Relaxed surfaces of Ca2As2O7 (P21)

Miller indices refer to the conventional cell with roughly a = 4.9 Å, b = 11.2 Å, c = 5.8 Å, beta = 96.0°. A slab's termination, or an adsorbate's site, needn't be the most stable one. Unless it was free, the lattice is the bulk crystal's, which may come from another functional.

A (010) slab (4 As, 4 Ca and 14 O atoms), relaxed in r2SCAN with the first 9 atoms held:
22
Lattice="4.9022 0 0 -0.5537 5.7207 0 0 0 25.0482" pbc="T T F"
As 2.759 3.458 10.97
Ca 0.424 0.884 11.341
O 3.775 4.539 11.736
O 1.57 2.809 11.942
O 1.784 0.003 13.106
O 4.06 1.629 13.201
Ca 0.135 3.721 13.556
As 3.094 0.52 13.991
O 3.415 4.983 14.672
O 2.7 0.086 7.404
O 0.547 3.529 7.777
Ca 4.082 1.757 8.022
As 1.121 4.957 8.394
O 0.53 0.298 9.037
O 1.995 4.603 9.887
O 3.558 2.238 10.143
O 2.615 1.495 15.357
O 0.435 3.137 15.785
As 1.486 2.077 16.581
Ca 3.92 4.574 16.848
O 0.763 0.729 17.219
O 2.454 2.998 17.569

A (100) slab (12 As, 12 Ca and 42 O atoms), relaxed in r2SCAN:
66
Lattice="5.7474 0 0 0 11.1915 0 0 0 28.6734" pbc="T T F"
O 1.949 2.458 7.438
O 4.825 3.164 7.436
O 3.996 0.664 7.661
O 1.139 4.956 7.706
As 3.521 2.144 8.168
As 0.645 3.474 8.185
Ca 0.962 6.868 8.813
Ca 3.851 9.947 8.766
O 3.127 7.794 8.872
O 0.263 9.042 8.863
O 4.867 5.741 9.599
O 2.042 11.034 9.672
O 3.453 2.555 9.775
O 0.57 3.028 9.782
As 3.728 6.822 10.137
As 0.86 9.973 10.159
O 2.279 6.11 10.721
O 5.155 10.709 10.726
Ca 4.95 1.718 11.339
Ca 2.114 3.897 11.301
O 4.5 7.758 11.314
O 1.581 9.007 11.34
Ca 3.625 9.516 12.411
O 1.154 2.089 12.525
O 4.061 3.578 12.538
Ca 0.723 7.286 12.526
O 0.668 4.997 12.812
O 3.357 0.521 12.96
As 5.086 4.362 13.602
As 2.087 1.331 13.686
O 5.519 9.079 13.728
O 2.624 7.901 13.765
O 4.331 5.873 14.139
O 0.944 0.278 14.534
O 2.651 2.305 14.908
O 5.504 3.483 14.945
As 3.189 6.927 14.987
As 0.189 9.958 15.071
O 1.918 6.116 15.713
O 4.607 10.593 15.862
Ca 4.552 1.691 16.147
O 4.121 7.685 16.149
O 1.214 9.174 16.135
Ca 1.651 3.921 16.262
O 3.694 3.411 17.333
Ca 0.325 7.314 17.334
O 0.775 2.163 17.359
Ca 3.161 9.492 17.373
O 0.121 5.113 17.947
O 2.996 0.514 17.952
As 1.547 1.226 18.536
As 4.415 4.377 18.514
O 1.822 8.151 18.898
O 4.706 8.624 18.892
O 3.233 5.439 19.001
O 0.408 0.145 19.074
O 2.148 2.199 19.802
O 5.012 3.447 19.81
Ca 4.313 1.272 19.86
Ca 1.424 4.352 19.908
As 1.754 7.739 20.505
As 4.63 9.07 20.488
O 1.279 6.26 21.012
O 4.136 10.551 20.967
O 3.326 8.054 21.235
O 0.45 8.76 21.237

A (10-1) slab (12 As, 12 Ca and 42 O atoms), relaxed in r2SCAN with the first 28 atoms held:
66
Lattice="7.1858 0 0 0 11.1915 0 0 0 27.794" pbc="T T F"
O 6.399 3.538 11.651
As 0.68 4.327 11.748
Ca 6.01 9.489 11.753
Ca 4.142 3.893 12.139
As 2.286 9.923 12.143
O 3.753 9.134 12.241
O 6.146 0.506 12.386
O 1.885 3.443 12.479
O 0.413 5.801 12.66
O 6.153 7.875 13.447
O 4.254 2.073 13.639
O 1.814 10.604 13.6
Ca 3.927 7.274 13.7
As 5.73 1.307 13.793
As 0.203 6.903 14.001
Ca 2.006 1.678 14.094
O 4.119 5.009 14.194
O 1.679 7.669 14.155
O 6.966 2.279 14.347
O 5.52 0.205 15.134
O 4.048 9.038 15.315
O 6.973 6.101 15.408
O 2.18 3.538 15.553
As 3.647 4.327 15.651
Ca 1.791 9.489 15.655
Ca 7.109 3.893 16.041
As 5.253 9.923 16.046
O 6.72 9.134 16.143
O 5.07 9.093 7.473
Ca 2.856 9.323 7.943
O 0.593 8.71 8.258
As 6.212 9.182 8.65
O 3.043 0.138 8.678
O 5.077 5.467 8.96
O 3.162 7.569 9.337
O 6.156 10.539 9.635
O 1.2 1.917 9.756
As 2.69 1.219 9.893
As 4.472 6.639 9.898
Ca 1.038 7.134 10.034
O 5.845 7.929 9.951
Ca 6.237 1.615 10.254
O 3.983 2.222 10.283
O 1.204 4.992 10.328
O 2.605 0.267 11.391
O 1.095 9.042 11.367
O 4.201 6.239 11.513
O 1.732 0.643 16.281
O 4.839 3.446 16.427
O 3.328 5.863 16.403
Ca 6.882 7.211 17.54
O 1.951 7.818 17.511
O 4.729 10.587 17.466
Ca 4.895 1.539 17.76
O 0.088 2.333 17.843
As 1.461 1.043 17.896
As 3.243 6.815 17.901
O 4.733 7.513 18.038
O 6.963 4.943 18.159
O 2.771 1.973 18.457
O 0.857 11.062 18.834
As 6.907 3.587 19.144
O 2.89 5.734 19.116
O 5.34 3.114 19.536
Ca 3.077 3.727 19.851
O 0.864 3.498 20.321

A (011) slab (12 As, 12 Ca and 42 O atoms), relaxed in r2SCAN with the first 28 atoms held:
66
Lattice="4.9022 0 0 -0.5537 12.5689 0 0 0 29.8336" pbc="T T F"
O 0.722 11.083 11.804
Ca 4.214 7.409 12.059
O 2.779 9.261 12.136
O 1.784 1.918 12.622
Ca 0.424 3.891 12.604
O 3.968 0.187 12.676
O 3.627 5.568 13.309
As 3.094 1.366 13.486
Ca 3.924 10.673 13.577
O 0.289 8.677 13.76
O 4.06 2.574 14.114
O 1.57 4.232 14.592
As 2.759 5.393 14.727
O 2.53 0.402 14.837
O 1.819 6.819 15.097
As 1.254 8.479 15.107
O 2.565 9.502 15.165
O 0.02 11.261 15.596
O 3.775 5.203 16.038
Ca 0.135 3.209 16.138
As 1.036 12.435 16.21
O 0.38 8.445 16.536
O 0.722 1.118 16.898
Ca 3.66 10.012 17.153
O 2.225 11.864 17.23
O 1.23 4.522 17.716
Ca -0.129 6.494 17.698
O 3.415 2.791 17.77
O 2.132 12.051 7.371
O 3.916 9.904 7.611
Ca 1.082 1.041 7.712
O 4.249 2.513 8.07
As 3.17 11.194 8.337
O 1.096 6.371 8.475
Ca 4.498 8.003 8.618
O 4.27 12.235 9.082
O 2.616 4.314 9.272
As 3.398 2.762 9.475
O 2.114 1.674 9.57
O 2.252 10.404 9.623
As 1.918 5.834 9.81
O 3.23 6.847 10.087
O 0.565 8.619 10.574
O 4.323 2.697 10.871
Ca 0.68 0.614 11.069
As 1.579 9.833 11.115
O 1.028 5.62 11.217
O 3.043 8.206 18.504
As 2.522 3.929 18.601
Ca 3.936 0.738 18.668
O -0.278 11.254 18.891
O 3.448 5.171 19.235
O 0.798 7.088 19.665
O 2.042 2.832 19.878
As 2.141 8.069 19.912
O 1.949 12.273 20.195
As 0.683 11.166 20.26
O 1.522 9.637 20.365
O 4.702 1.648 20.728
Ca 4.446 5.93 21.119
As 1.048 2.615 21.321
O 2.937 7.549 21.268
O -0.149 11.337 21.688
O 0.562 4.118 21.823
Ca 3.579 0.24 22.057
O 1.96 1.787 22.435
